Relaxed crystal structures

CaO2 (P-1), no spin, relaxed in r2SCAN:
{"group": "P-1", "cell": {"a": 7.777, "b": 7.766, "c": 7.099, "alpha": 61.75, "beta": 62.04, "gamma": 55.66}, "sites": [["Ca", "2i", 0.8013, 0.1969, 0.2501], ["Ca", "2i", 0.3084, 0.7021, 0.2445], ["Ca", "2i", 0.3048, 0.1961, 0.7496], ["Ca", "2i", 0.7995, 0.6924, 0.7537], ["O", "2i", 0.0994, -0.003, -0.006], ["O", "2i", 0.4996, 0.5959, 0.5005], ["O", "2i", 0.4855, 0.1019, 1.0014], ["O", "2i", 1.005, 0.6016, 0.4098], ["O", "2i", 0.0956, 0.5072, 0.9027], ["O", "2i", 0.5016, 0.1021, 0.4111], ["O", "2i", 0.0992, 1.0092, 0.4104], ["O", "2i", 0.5998, 0.4924, 0.9984]]}

CaO2 (I41/acd), relaxed in r2SCAN:
{"group": "I4_1/acd", "origin": 2, "cell": {"a": 7.07, "c": 12.131}, "sites": [["Ca", "16e", 0.0464, 0, 0.25], ["O", "32g", 0.0424, 0.9582, 0.0507]]}

CaO2 (Cmce), no spin, relaxed in r2SCAN:
{"group": "Cmce", "cell": {"a": 4.587, "b": 5.464, "c": 6.008}, "sites": [["Ca", "4a", 0, 0, 0], ["O", "8f", 0, 0.0799, 0.3995]]}

Ca5(O2)4Cl2 (C2), relaxed in r2SCAN:
{"group": "C2", "cell": {"a": 7.101, "b": 3.621, "c": 18.051, "beta": 95.54}, "sites": [["Ca", "2a", 0, 0.3423, 0], ["Ca", "4c", 0.8123, 0.6576, 0.1618], ["Ca", "4c", 0.6188, 0.328, 0.3248], ["O", "4c", 0.0653, 0.8442, 0.0872], ["O", "4c", 0.7464, 0.1566, 0.0745], ["O", "4c", 0.877, 0.1602, 0.2478], ["O", "4c", 0.5612, 0.8408, 0.2376], ["Cl", "4c", 0.8238, 0.8094, 0.4097]]}

Ca5(O2)4Cl2 (C2), relaxed in r2SCAN:
{"group": "C2", "cell": {"a": 7.099, "b": 3.621, "c": 18.994, "beta": 108.78}, "sites": [["Ca", "2a", 0, 0.3423, 0], ["Ca", "4c", 0.9119, 0.6575, 0.1617], ["Ca", "4c", 0.8186, 0.328, 0.3245], ["O", "4c", 0.119, 0.8442, 0.0872], ["O", "4c", 0.7923, 0.1566, 0.0745], ["O", "4c", 0.0295, 0.1602, 0.2476], ["O", "4c", 0.7074, 0.8408, 0.2375], ["Cl", "4c", 0.0759, 0.8094, 0.4094]]}

Ca5(O2)4Cl2 (C2), relaxed in r2SCAN:
{"group": "C2", "cell": {"a": 6.813, "b": 3.713, "c": 18.67, "beta": 96.41}, "sites": [["Ca", "2a", 0, 0.6422, 0], ["Ca", "4c", 0.808, 0.3607, 0.1642], ["Ca", "4c", 0.6113, 0.6442, 0.3297], ["O", "4c", 0.1928, 0.1429, 0.0531], ["O", "4c", 0.1151, 0.3597, 0.1111], ["O", "4c", 1.0008, 0.8593, 0.2173], ["O", "4c", 0.9241, 0.6417, 0.2755], ["Cl", "4c", 0.8126, 0.1546, 0.412]]}
